Relaxed crystal structures

In2TeS2 (Cc), relaxed in r2SCAN+rVV10:
{"group": "Cc", "cell": {"a": 12.483, "b": 6.942, "c": 7.848, "beta": 120.44}, "sites": [["In", "4a", 0, 0.0719, 0], ["In", "4a", 0.3514, 0.0901, 0.0159], ["Te", "4a", 0.1487, 0.1554, 0.4087], ["S", "4a", 0.4779, 0.082, 0.3893], ["S", "4a", 0.8029, 0.0832, 0.3987]]}
